Relaxed structures from a DFT study of Cl substituting for Sc at the Σ11 (113)[1-10] symmetric tilt grain boundary in L12 Al3Sc

They can include metastable forms and reference structures, such as a clean host or a free molecule. Learned potentials proposed many of the starting structures, and made any amorphous part.

A slab (Al132ClSc43), relaxed in r2SCAN with the first 24 atoms held:
176
Lattice="11.5587 0 0 -2.8897 9.5839 0 0 0 39.16" pbc="T T F"
Sc -1.445 7.403 18.724
Sc 4.334 7.403 18.724
Al -0.007 2.579 18.839
Al 2.896 2.579 18.839
Al 5.773 2.579 18.839
Al 8.675 2.579 18.839
Al 1.444 7.412 18.81
Al 7.224 7.412 18.81
Al 4.334 4.71 20.189
Al 10.114 4.71 20.189
Sc 1.444 4.84 20.193
Sc 7.224 4.84 20.193
Al 0.034 9.574 20.193
Al 2.855 9.574 20.193
Al 5.814 9.574 20.193
Al 8.635 9.574 20.193
Al -0.008 2.581 21.546
Al 2.897 2.581 21.546
Al 5.772 2.581 21.546
Al 8.677 2.581 21.546
Al 1.444 7.412 21.581
Al 7.224 7.412 21.581
Sc -1.445 7.401 21.663
Sc 4.334 7.401 21.663
Sc 1.446 4.729 6.496
Sc 7.226 4.729 6.496
Al -1.443 4.983 6.55
Al 4.336 4.983 6.55
Al 0.082 9.556 6.59
Al 2.809 9.557 6.589
Al 5.862 9.556 6.59
Al 8.589 9.557 6.589
Al 1.446 2.104 7.559
Al 7.225 2.104 7.559
Al 0.027 6.992 7.623
Al 2.866 6.992 7.622
Al 5.806 6.992 7.623
Al 8.645 6.992 7.622
Sc 4.336 2.245 7.658
Sc 10.115 2.245 7.659
Al 0 4.364 8.936
Al 2.891 4.365 8.937
Al 5.779 4.364 8.936
Al 8.671 4.365 8.937
Sc -1.444 9.122 8.988
Sc 4.336 9.122 8.988
Al 1.446 9.155 8.992
Al 7.225 9.154 8.992
Al 2.878 1.759 10.149
Al 8.658 1.759 10.15
Al -1.444 6.513 10.123
Al 4.336 6.513 10.123
Al 0.013 1.759 10.151
Al 5.792 1.759 10.15
Sc 1.446 6.52 10.216
Sc 7.225 6.52 10.216
Al 1.446 3.928 11.433
Sc 4.336 3.929 11.42
Al 7.225 3.928 11.433
Sc 10.115 3.928 11.42
Al -0.004 8.705 11.429
Al 2.897 8.706 11.428
Al 5.775 8.705 11.429
Al 8.677 8.705 11.428
Sc 1.446 1.319 12.644
Al 4.335 1.313 12.64
Sc 7.225 1.318 12.645
Al 10.115 1.313 12.64
Al -0.005 6.099 12.666
Al 2.897 6.099 12.666
Al 5.775 6.099 12.666
Al 8.676 6.099 12.666
Al -0.003 3.491 13.894
Al 2.894 3.491 13.894
Al 5.776 3.491 13.894
Al 8.673 3.491 13.894
Al -1.444 8.284 13.896
Sc 1.445 8.287 13.885
Al 4.335 8.284 13.896
Sc 7.224 8.287 13.885
Al 0.002 0.883 15.119
Al 2.888 0.883 15.119
Al 5.781 0.883 15.119
Al 8.667 0.883 15.12
Al 1.446 5.669 15.141
Al 7.225 5.67 15.141
Sc -1.444 5.663 15.163
Sc 4.335 5.663 15.162
Al 0.002 7.851 16.343
Al 2.887 7.85 16.342
Al 5.782 7.851 16.343
Al 8.667 7.851 16.343
Sc 1.445 3.052 16.358
Al 4.335 3.052 16.385
Sc 7.224 3.052 16.358
Al 10.114 3.052 16.386
Sc 4.334 0.419 17.576
Sc 10.114 0.419 17.576
Al 1.445 0.47 17.634
Al 7.225 0.471 17.634
Al 0.01 5.196 17.64
Al 2.88 5.196 17.641
Al 5.789 5.196 17.64
Al 8.659 5.197 17.641
Al 0.01 5.197 22.746
Al 2.881 5.196 22.744
Al 5.789 5.197 22.743
Al 8.66 5.198 22.745
Sc 4.334 0.418 22.805
Sc 10.114 0.42 22.806
Al 1.445 0.471 22.754
Al 7.225 0.47 22.752
Al 4.335 3.049 24.003
Sc 1.446 3.055 24.026
Sc 7.223 3.052 24.022
Al 10.115 3.053 24.01
Al 5.78 7.854 24.045
Al 8.667 7.856 24.047
Al 0.002 7.859 24.051
Al 2.889 7.854 24.051
Sc -1.442 5.674 25.228
Al 1.442 5.677 25.232
Sc 4.335 5.661 25.231
Al 7.228 5.675 25.22
Al 0.006 0.883 25.263
Al 2.886 0.88 25.268
Al 5.783 0.877 25.262
Al 8.668 0.882 25.258
Al 0.002 3.498 26.492
Al 2.879 3.49 26.495
Al 5.787 3.487 26.488
Al 8.672 3.496 26.487
Al -1.443 8.287 26.523
Sc 1.439 8.294 26.518
Al 4.335 8.282 26.508
Sc 7.228 8.298 26.508
Sc 1.453 1.325 27.746
Sc 7.226 1.32 27.734
Al 10.12 1.33 27.717
Al 0.003 6.097 27.724
Al 2.877 6.094 27.718
Al 5.786 6.089 27.695
Al 8.668 6.089 27.706
Al 4.335 1.311 27.754
Sc 4.333 3.902 28.907
Al 1.452 3.902 29.049
Al 7.221 3.89 29.023
Sc 10.122 3.926 28.954
Al -0.003 8.75 29.03
Al 2.905 8.719 28.974
Al 5.8 8.729 28.971
Al 8.668 8.736 29.007
Al 4.338 6.511 30.123
Sc 7.211 6.498 30.118
Al -0.001 1.732 30.218
Al 8.675 1.742 30.207
Sc 1.417 6.532 30.195
Al -1.48 6.569 30.162
Al 5.744 1.762 30.323
Al 2.94 1.763 30.353
Sc 4.397 9.151 31.432
Al -0.009 4.322 31.531
Al 2.918 4.328 31.49
Al 5.746 4.3 31.471
Al 8.641 4.345 31.524
Al 1.547 9.152 31.464
Al 7.232 9.039 31.565
Sc -1.471 9.183 31.561
Al 3.022 6.893 32.498
Al 5.717 6.852 32.548
Al 1.395 2.329 32.566
Al 7.245 2.272 32.562
Al -0.192 6.785 32.611
Al 8.653 6.863 32.565
Sc 10.101 2.07 32.672
Cl 0.103 8.849 33.729

A slab (Al132ClSc43), relaxed in r2SCAN with the first 24 atoms held:
176
Lattice="11.5587 0 0 -2.8897 9.5839 0 0 0 39.16" pbc="T T F"
Sc -1.445 7.403 18.724
Sc 4.334 7.403 18.724
Al -0.007 2.579 18.839
Al 2.896 2.579 18.839
Al 5.773 2.579 18.839
Al 8.675 2.579 18.839
Al 1.444 7.412 18.81
Al 7.224 7.412 18.81
Al 4.334 4.71 20.189
Al 10.114 4.71 20.189
Sc 1.444 4.84 20.193
Sc 7.224 4.84 20.193
Al 0.034 9.574 20.193
Al 2.855 9.574 20.193
Al 5.814 9.574 20.193
Al 8.635 9.574 20.193
Al -0.008 2.581 21.546
Al 2.897 2.581 21.546
Al 5.772 2.581 21.546
Al 8.677 2.581 21.546
Al 1.444 7.412 21.581
Al 7.224 7.412 21.581
Sc -1.445 7.401 21.663
Sc 4.334 7.401 21.663
Sc 1.446 4.728 6.496
Sc 7.225 4.728 6.496
Al -1.443 4.983 6.549
Al 4.336 4.983 6.549
Al 0.082 9.555 6.59
Al 2.809 9.557 6.589
Al 5.862 9.555 6.59
Al 8.589 9.557 6.589
Al 1.446 2.104 7.559
Al 7.225 2.104 7.559
Al 0.027 6.992 7.623
Al 2.866 6.991 7.622
Al 5.806 6.992 7.623
Al 8.645 6.991 7.622
Sc 4.336 2.244 7.658
Sc 10.115 2.244 7.658
Al 0 4.364 8.935
Al 2.891 4.364 8.937
Al 5.779 4.364 8.935
Al 8.671 4.364 8.937
Sc -1.444 9.122 8.988
Sc 4.335 9.121 8.987
Al 1.446 9.154 8.992
Al 7.225 9.154 8.992
Al 2.878 1.759 10.149
Al 8.658 1.759 10.149
Al -1.444 6.513 10.123
Al 4.335 6.513 10.123
Al 0.013 1.759 10.15
Al 5.793 1.759 10.15
Sc 1.446 6.52 10.216
Sc 7.225 6.519 10.216
Al 1.446 3.928 11.432
Sc 4.335 3.928 11.42
Al 7.225 3.928 11.432
Sc 10.115 3.928 11.42
Al -0.004 8.705 11.428
Al 2.897 8.705 11.428
Al 5.775 8.705 11.428
Al 8.676 8.705 11.428
Sc 1.445 1.318 12.644
Al 4.335 1.313 12.64
Sc 7.225 1.318 12.644
Al 10.114 1.313 12.64
Al -0.005 6.099 12.666
Al 2.896 6.099 12.666
Al 5.774 6.099 12.665
Al 8.676 6.099 12.666
Al -0.003 3.491 13.894
Al 2.894 3.491 13.894
Al 5.776 3.491 13.894
Al 8.673 3.491 13.894
Al -1.444 8.284 13.895
Sc 1.445 8.287 13.885
Al 4.335 8.283 13.895
Sc 7.224 8.287 13.885
Al 0.002 0.883 15.119
Al 2.887 0.883 15.119
Al 5.781 0.883 15.119
Al 8.667 0.883 15.119
Al 1.445 5.669 15.141
Al 7.225 5.67 15.141
Sc -1.444 5.663 15.162
Sc 4.335 5.663 15.162
Al 0.002 7.851 16.343
Al 2.887 7.85 16.342
Al 5.782 7.851 16.342
Al 8.666 7.85 16.343
Sc 1.445 3.052 16.358
Al 4.335 3.052 16.385
Sc 7.224 3.052 16.358
Al 10.114 3.052 16.385
Sc 4.334 0.419 17.576
Sc 10.113 0.419 17.575
Al 1.444 0.471 17.634
Al 7.224 0.471 17.634
Al 0.01 5.196 17.64
Al 2.88 5.197 17.641
Al 5.789 5.196 17.64
Al 8.659 5.196 17.641
Al 0.01 5.197 22.746
Al 2.88 5.197 22.747
Al 5.788 5.196 22.746
Al 8.658 5.197 22.743
Sc 4.335 0.419 22.806
Sc 10.115 0.42 22.805
Al 1.446 0.47 22.755
Al 7.225 0.47 22.754
Sc 1.446 3.053 24.021
Al 4.333 3.05 24.008
Sc 7.223 3.051 24.026
Al 10.115 3.051 24.007
Al 5.779 7.853 24.046
Al 8.669 7.856 24.046
Al 0.004 7.856 24.053
Al 2.889 7.854 24.054
Sc -1.445 5.668 25.226
Al 1.442 5.672 25.232
Sc 4.333 5.664 25.236
Al 7.225 5.673 25.225
Al 0.004 0.884 25.263
Al 2.887 0.878 25.268
Al 5.78 0.878 25.267
Al 8.661 0.877 25.258
Al 0.011 3.497 26.491
Al 2.885 3.485 26.496
Al 5.783 3.491 26.499
Al 8.672 3.488 26.486
Al -1.439 8.282 26.516
Sc 1.449 8.292 26.525
Al 4.335 8.284 26.519
Sc 7.224 8.289 26.497
Sc 1.451 1.317 27.749
Sc 7.211 1.321 27.739
Al 10.111 1.319 27.713
Al 0.01 6.087 27.719
Al 2.883 6.082 27.733
Al 5.784 6.094 27.711
Al 8.665 6.083 27.705
Al 4.333 1.319 27.754
Sc 4.325 3.909 28.943
Sc 10.12 3.91 28.946
Al 1.436 3.89 29.024
Al 7.218 3.907 29.025
Al 0.019 8.736 29.016
Al 2.877 8.734 29.018
Al 5.794 8.738 28.975
Al 8.661 8.723 28.968
Al 4.353 6.549 30.144
Sc 7.248 6.528 30.14
Al -0.043 1.722 30.174
Al 8.652 1.754 30.198
Al -1.432 6.534 30.154
Sc 1.451 6.489 30.185
Al 2.901 1.774 30.326
Al 5.724 1.775 30.341
Sc -1.489 9.186 31.434
Al -0.012 4.35 31.545
Al 5.819 4.344 31.459
Al 2.977 4.382 31.529
Al 8.674 4.377 31.54
Sc 4.379 9.192 31.451
Al 7.224 9.047 31.571
Al 1.438 9.194 31.613
Al 5.667 6.852 32.544
Al 8.759 6.92 32.549
Al 2.965 7.029 32.527
Al 1.372 2.242 32.62
Al 7.251 2.303 32.57
Al -0.084 7.004 32.551
Sc 10.089 2.073 32.656
Cl 3.012 3.441 33.746

A slab (Al132ClSc43), relaxed in r2SCAN with the first 24 atoms held:
176
Lattice="11.5587 0 0 -2.8897 9.5839 0 0 0 39.16" pbc="T T F"
Sc -1.445 7.403 18.724
Sc 4.334 7.403 18.724
Al -0.007 2.579 18.839
Al 2.896 2.579 18.839
Al 5.773 2.579 18.839
Al 8.675 2.579 18.839
Al 1.444 7.412 18.81
Al 7.224 7.412 18.81
Al 4.334 4.71 20.189
Al 10.114 4.71 20.189
Sc 1.444 4.84 20.193
Sc 7.224 4.84 20.193
Al 0.034 9.574 20.193
Al 2.855 9.574 20.193
Al 5.814 9.574 20.193
Al 8.635 9.574 20.193
Al -0.008 2.581 21.546
Al 2.897 2.581 21.546
Al 5.772 2.581 21.546
Al 8.677 2.581 21.546
Al 1.444 7.412 21.581
Al 7.224 7.412 21.581
Sc -1.445 7.401 21.663
Sc 4.334 7.401 21.663
Sc 1.446 4.728 6.496
Sc 7.226 4.728 6.496
Al -1.443 4.983 6.55
Al 4.336 4.983 6.55
Al 0.082 9.555 6.59
Al 2.809 9.557 6.59
Al 5.862 9.555 6.59
Al 8.589 9.557 6.589
Al 1.446 2.104 7.559
Al 7.225 2.104 7.559
Al 0.027 6.992 7.623
Al 2.866 6.991 7.622
Al 5.806 6.992 7.623
Al 8.645 6.991 7.622
Sc 4.336 2.244 7.659
Sc 10.115 2.244 7.659
Al 0 4.364 8.936
Al 2.891 4.364 8.937
Al 5.78 4.364 8.936
Al 8.671 4.364 8.937
Sc -1.443 9.122 8.988
Sc 4.336 9.121 8.988
Al 1.446 9.154 8.992
Al 7.225 9.154 8.992
Al 2.878 1.759 10.15
Al 8.658 1.758 10.149
Al -1.444 6.513 10.123
Al 4.336 6.513 10.123
Al 0.013 1.759 10.151
Al 5.793 1.759 10.15
Sc 1.446 6.52 10.216
Sc 7.225 6.519 10.216
Al 1.446 3.928 11.433
Sc 4.336 3.928 11.42
Al 7.226 3.928 11.433
Sc 10.115 3.928 11.42
Al -0.004 8.705 11.429
Al 2.897 8.705 11.428
Al 5.775 8.705 11.429
Al 8.677 8.705 11.428
Sc 1.446 1.318 12.645
Al 4.335 1.313 12.64
Sc 7.225 1.318 12.644
Al 10.115 1.313 12.64
Al -0.005 6.099 12.666
Al 2.897 6.099 12.666
Al 5.775 6.099 12.666
Al 8.676 6.099 12.666
Al -0.003 3.491 13.894
Al 2.894 3.491 13.894
Al 5.776 3.491 13.894
Al 8.674 3.491 13.894
Al -1.444 8.284 13.896
Sc 1.445 8.287 13.885
Al 4.335 8.283 13.895
Sc 7.225 8.287 13.885
Al 0.002 0.883 15.119
Al 2.888 0.883 15.12
Al 5.781 0.883 15.119
Al 8.667 0.883 15.119
Al 1.446 5.669 15.141
Al 7.225 5.669 15.141
Sc -1.444 5.663 15.163
Sc 4.335 5.663 15.163
Al 2.887 7.85 16.342
Al 0.003 7.85 16.343
Al 5.782 7.85 16.343
Al 8.666 7.851 16.343
Sc 1.445 3.052 16.358
Al 4.335 3.052 16.385
Sc 7.225 3.052 16.358
Al 10.114 3.052 16.385
Sc 4.334 0.418 17.575
Sc 10.113 0.419 17.576
Al 1.445 0.47 17.634
Al 7.224 0.47 17.634
Al 0.01 5.196 17.64
Al 2.88 5.196 17.641
Al 5.789 5.196 17.64
Al 8.659 5.196 17.641
Al 0.008 5.194 22.745
Al 2.88 5.196 22.746
Al 5.788 5.196 22.744
Al 8.66 5.196 22.742
Sc 4.335 0.419 22.803
Sc 10.114 0.418 22.804
Al 1.445 0.472 22.754
Al 7.224 0.47 22.751
Al 4.335 3.05 24.006
Al 10.114 3.05 24.008
Sc 1.446 3.052 24.03
Sc 7.223 3.052 24.021
Al 0.002 7.858 24.049
Al 5.777 7.856 24.047
Al 8.668 7.856 24.046
Al 2.89 7.856 24.05
Sc -1.444 5.667 25.228
Al 1.444 5.676 25.227
Sc 4.332 5.662 25.232
Al 7.224 5.675 25.221
Al 0.007 0.879 25.26
Al 2.886 0.88 25.266
Al 5.785 0.88 25.262
Al 8.662 0.88 25.258
Al 0.002 3.488 26.494
Al 2.884 3.487 26.501
Al 5.787 3.491 26.49
Al 8.665 3.492 26.484
Al -1.443 8.288 26.515
Sc 1.448 8.295 26.512
Al 4.335 8.284 26.516
Sc 7.223 8.295 26.503
Al 4.341 1.322 27.724
Sc 7.223 1.326 27.739
Al 10.108 1.325 27.703
Al 0.01 6.09 27.708
Al 2.884 6.092 27.712
Al 5.785 6.093 27.707
Al 8.658 6.087 27.704
Sc 1.448 1.322 27.758
Sc 4.338 3.909 28.921
Sc 10.106 3.918 28.932
Al 7.217 3.902 29.038
Al 0.017 8.739 28.984
Al 2.881 8.747 29.003
Al 5.799 8.743 28.987
Al 8.648 8.733 28.972
Al 1.448 3.902 29.073
Sc 1.439 6.533 30.143
Al 4.335 6.549 30.125
Sc 7.228 6.52 30.15
Al -1.445 6.556 30.125
Al -0.055 1.724 30.217
Al 8.67 1.751 30.224
Al 2.996 1.739 30.318
Al 5.751 1.773 30.332
Sc -1.471 9.176 31.399
Al 5.776 4.317 31.486
Al 3.004 4.427 31.51
Al 8.644 4.369 31.548
Al -0.115 4.466 31.524
Sc 4.374 9.172 31.452
Al 7.224 9.055 31.579
Al 1.454 9.179 31.595
Al 1.438 2.525 32.378
Al 5.662 6.862 32.535
Al 8.781 6.93 32.53
Al -0.063 7.027 32.546
Al 2.955 6.981 32.544
Al 7.247 2.287 32.571
Sc 10.128 2.098 32.707
Cl 0.573 1.724 34.325
